Relaxed surfaces of UPt3 (P63/mmc)

Miller indices refer to the conventional cell with roughly a = 5.8 Å, c = 4.9 Å. A slab's termination, or an adsorbate's site, needn't be the most stable one. Unless it was free, the lattice is the bulk crystal's, which may come from another functional.

A (0001) slab with H added as an adsorbate (HPt12U4, net moment 6.7 μB), relaxed in RPBE with the first 8 atoms held:
17
Lattice="5.8058 0 0 -2.9029 5.028 0 0 0 22.9643" pbc="T T F"
Pt 0 1.705 6.546
U 2.903 1.676 6.518
Pt -1.426 4.175 6.546
Pt 1.426 4.175 6.546
Pt 1.442 0.832 8.997
Pt 4.364 0.832 8.997
U 0 3.352 8.978
Pt 2.903 3.363 8.997
Pt -0.023 1.637 11.496
U 2.874 1.66 11.455
Pt -1.497 4.189 11.496
Pt 1.417 4.17 11.466
Pt 4.227 0.789 13.886
Pt 2.797 3.266 13.886
Pt 1.285 0.742 13.993
U -0.088 3.301 13.981
H 1.445 0.834 15.571

A (0001) slab with H added as an adsorbate (HPt12U4, net moment 3.8 μB), relaxed in RPBE with the first 8 atoms held:
17
Lattice="5.8058 0 0 -2.9029 5.028 0 0 0 22.9643" pbc="T T F"
Pt 0 1.705 6.546
U 2.903 1.676 6.518
Pt -1.426 4.175 6.546
Pt 1.426 4.175 6.546
Pt 1.442 0.832 8.997
Pt 4.364 0.832 8.997
U 0 3.352 8.978
Pt 2.903 3.363 8.997
Pt -0.006 1.686 11.473
U 2.897 1.68 11.482
Pt -1.499 4.217 11.503
Pt 1.44 4.19 11.473
Pt 4.377 0.824 13.911
U -0.02 3.363 13.947
Pt 1.469 0.819 13.983
Pt 2.927 3.345 13.983
H 2.098 2.137 15.028

A (0001) slab with H added as an adsorbate (HPt12U4, net moment 6.9 μB), relaxed in RPBE with the first 8 atoms held:
17
Lattice="5.8058 0 0 -2.9029 5.028 0 0 0 22.9643" pbc="T T F"
Pt 0 1.705 6.546
U 2.903 1.676 6.518
Pt -1.426 4.175 6.546
Pt 1.426 4.175 6.546
Pt 1.442 0.832 8.997
Pt 4.364 0.832 8.997
U 0 3.352 8.978
Pt 2.903 3.363 8.997
Pt 0 1.663 11.48
U 2.903 1.676 11.472
Pt -1.463 4.196 11.48
Pt 1.463 4.196 11.48
U 0 3.352 13.935
Pt 1.445 0.834 13.973
Pt 4.361 0.834 13.973
Pt 2.903 3.36 13.973
H 2.903 1.676 14.851

A (0001) slab with CO added as an adsorbate (COPt12U4, net moment 1 μB), relaxed in RPBE with the first 8 atoms held:
18
Lattice="5.8058 0 0 -2.9029 5.028 0 0 0 22.9643" pbc="T T F"
Pt 0 1.705 6.546
U 2.903 1.676 6.518
Pt -1.426 4.175 6.546
Pt 1.426 4.175 6.546
Pt 1.442 0.832 8.997
Pt 4.364 0.832 8.997
U 0 3.352 8.978
Pt 2.903 3.363 8.997
Pt -0.007 1.694 11.492
U 2.894 1.681 11.454
Pt 1.432 4.187 11.492
Pt -1.521 4.23 11.553
Pt 4.384 0.821 13.889
Pt 1.444 0.847 14.042
U -0.045 3.378 13.984
Pt 2.891 3.355 14.042
C 2.24 2.059 15.503
O 2.342 2 16.687

A (0001) slab with CO added as an adsorbate (COPt12U4, net moment 7 μB), relaxed in RPBE with the first 8 atoms held:
18
Lattice="5.8058 0 0 -2.9029 5.028 0 0 0 22.9643" pbc="T T F"
Pt 0 1.705 6.546
U 2.903 1.676 6.518
Pt -1.426 4.175 6.546
Pt 1.426 4.175 6.546
Pt 1.442 0.832 8.997
Pt 4.364 0.832 8.997
U 0 3.352 8.978
Pt 2.903 3.363 8.997
U 2.886 1.666 11.429
Pt -0.005 1.625 11.549
Pt -1.499 4.211 11.549
Pt 1.427 4.176 11.461
Pt 4.191 0.781 13.863
Pt 2.772 3.239 13.863
U -0.085 3.303 13.95
Pt 1.268 0.732 14.192
C 1.126 0.65 16.065
O 1.118 0.645 17.227
